Relaxed structures: La2RhSn4

Films of La2RhSn4 were cut with (010) or (110) faces. Each has the bulk's composition, and bare surfaces. Indices refer to the conventional cell of the ordered crystal (Amm2). The in-plane lattice was held at the bulk's, and all atoms relaxed.

La2RhSn4 (Amm2), relaxed in r2SCAN:
{"group": "Amm2", "cell": {"a": 4.582, "b": 4.626, "c": 17.876}, "sites": [["La", "2a", 0, 0, 0.9971], ["La", "2b", 0.5, 0, 0.2102], ["Rh", "2a", 0, 0, 0.7919], ["Sn", "2a", 0, 0, 0.3631], ["Sn", "2a", 0, 0, 0.6478], ["Sn", "2b", 0.5, 0, 0.5438], ["Sn", "2b", 0.5, 0, 0.8625]]}

The (010) surface of La2RhSn4 (Amm2), 11.5 Å film, relaxed in r2SCAN:
35
Lattice="17.8761 0 0 0 4.5821 0 0 0 22.1865" pbc="T T F"
Sn 11.785 2.291 6.136
Sn 2.047 0 6.229
Sn 15.501 0 6.237
Sn 17.493 2.291 6.434
La 9.345 0 6.49
Rh 12.947 0 6.713
La 4.669 2.291 6.812
Rh 3.572 0 8.505
Sn 8.169 2.291 8.594
Sn 6.255 0 8.715
La 14.106 2.291 8.673
Sn 11.376 0 8.775
La 17.84 0 8.919
Sn 2.237 2.291 8.976
Sn 2.532 0 11.093
La 8.882 0 11.093
Rh 12.534 0 11.093
Sn 15.09 0 11.093
La 5.197 2.291 11.093
Sn 11.329 2.291 11.093
Sn 16.881 2.291 11.093
Sn 2.237 2.291 13.211
La 17.84 0 13.268
Sn 11.376 0 13.411
Sn 6.255 0 13.471
La 14.106 2.291 13.514
Sn 8.169 2.291 13.593
Rh 3.572 0 13.682
La 4.669 2.291 15.374
Rh 12.947 0 15.473
La 9.345 0 15.697
Sn 17.493 2.291 15.753
Sn 15.501 0 15.949
Sn 2.047 0 15.957
Sn 11.785 2.291 16.051

The (010) surface of La2RhSn4 (Amm2), 11.5 Å film, relaxed in PBEsol:
35
Lattice="17.4198 0 0 0 4.5464 0 0 0 22.1865" pbc="T T F"
Sn 11.36 2.273 6.243
Sn 2.049 0 6.273
Sn 15.097 0 6.363
La 8.967 0 6.475
Sn 17.145 2.273 6.47
Rh 12.555 0 6.76
La 4.645 2.273 6.881
Rh 3.506 0 8.571
Sn 8.175 2.273 8.658
La 13.711 2.273 8.721
Sn 6.167 0 8.758
Sn 10.981 0 8.784
La 17.358 0 8.92
Sn 2.156 2.273 8.948
Sn 2.431 0 11.093
La 8.614 0 11.093
Rh 12.166 0 11.093
Sn 14.718 0 11.093
La 5.059 2.273 11.093
Sn 10.974 2.273 11.093
Sn 16.555 2.273 11.093
Sn 2.156 2.273 13.239
La 17.358 0 13.266
Sn 6.167 0 13.429
Sn 10.981 0 13.402
Sn 8.175 2.273 13.528
La 13.711 2.273 13.465
Rh 3.506 0 13.616
La 4.645 2.273 15.305
Rh 12.555 0 15.427
La 8.967 0 15.712
Sn 17.145 2.273 15.716
Sn 15.097 0 15.824
Sn 2.049 0 15.914
Sn 11.36 2.273 15.943

The (110) surface of La2RhSn4 (Amm2), 8.1 Å film, relaxed in r2SCAN:
35
Lattice="17.8761 0 0 0 6.511 0 0 0 19.4626" pbc="T T F"
La 9.009 1.638 6.364
Sn 8.494 4.89 6.397
Sn 15.231 2.101 6.653
Sn 2.712 5.09 6.666
La 13.931 5.313 6.706
Sn 2.573 1.459 6.797
Rh 12.716 1.575 6.887
Sn 11.209 3.533 7.701
Sn 6.526 3.2 7.832
Sn 11.064 0.037 8.065
Sn 16.781 0.074 8.096
La 0.053 3.338 8.17
Rh 3.961 3.333 8.157
La 5.339 0.005 8.39
Sn 2.55 1.678 9.731
Sn 8.491 1.678 9.731
La 13.665 1.678 9.731
Sn 2.488 4.933 9.731
La 8.839 4.933 9.731
Rh 12.258 4.933 9.731
Sn 14.945 4.933 9.731
La 5.339 3.351 11.073
La 0.053 0.017 11.293
Rh 3.961 0.023 11.306
Sn 11.064 3.318 11.397
Sn 16.781 3.282 11.367
Sn 6.526 0.155 11.631
Sn 11.209 6.334 11.762
Rh 12.716 1.78 12.576
Sn 2.573 1.896 12.666
Sn 15.231 1.254 12.81
La 13.931 4.553 12.757
Sn 2.712 4.777 12.797
La 9.009 1.717 13.099
Sn 8.494 4.976 13.065

The (110) surface of La2RhSn4 (Amm2), 8.1 Å film, relaxed in PBEsol:
35
Lattice="17.4198 0 0 0 6.4627 0 0 0 19.4626" pbc="T T F"
La 8.752 1.626 6.464
Sn 8.21 4.863 6.474
Sn 2.475 4.993 6.531
Sn 14.949 2.096 6.608
Sn 2.304 1.394 6.814
La 13.642 5.239 6.818
Rh 12.49 1.494 7.041
Sn 16.829 0.085 7.746
Sn 10.941 3.465 7.794
Sn 6.248 3.161 7.872
Rh 3.687 3.323 8.145
La 0.006 3.376 8.13
Sn 10.755 0.027 8.197
La 5.092 6.433 8.353
Sn 2.405 1.665 9.731
Sn 8.219 1.665 9.731
La 13.492 1.665 9.731
Sn 2.316 4.897 9.731
La 8.533 4.897 9.731
Rh 12.148 4.897 9.731
Sn 14.844 4.897 9.731
La 5.092 3.361 11.109
Rh 3.687 0.007 11.318
Sn 10.755 3.303 11.266
La 0.006 6.417 11.333
Sn 6.248 0.169 11.59
Sn 16.829 3.246 11.717
Sn 10.941 6.328 11.669
Rh 12.49 1.837 12.422
Sn 2.304 1.937 12.649
La 13.642 4.554 12.644
Sn 14.949 1.234 12.854
Sn 2.475 4.8 12.932
La 8.752 1.704 12.999
Sn 8.21 4.93 12.989
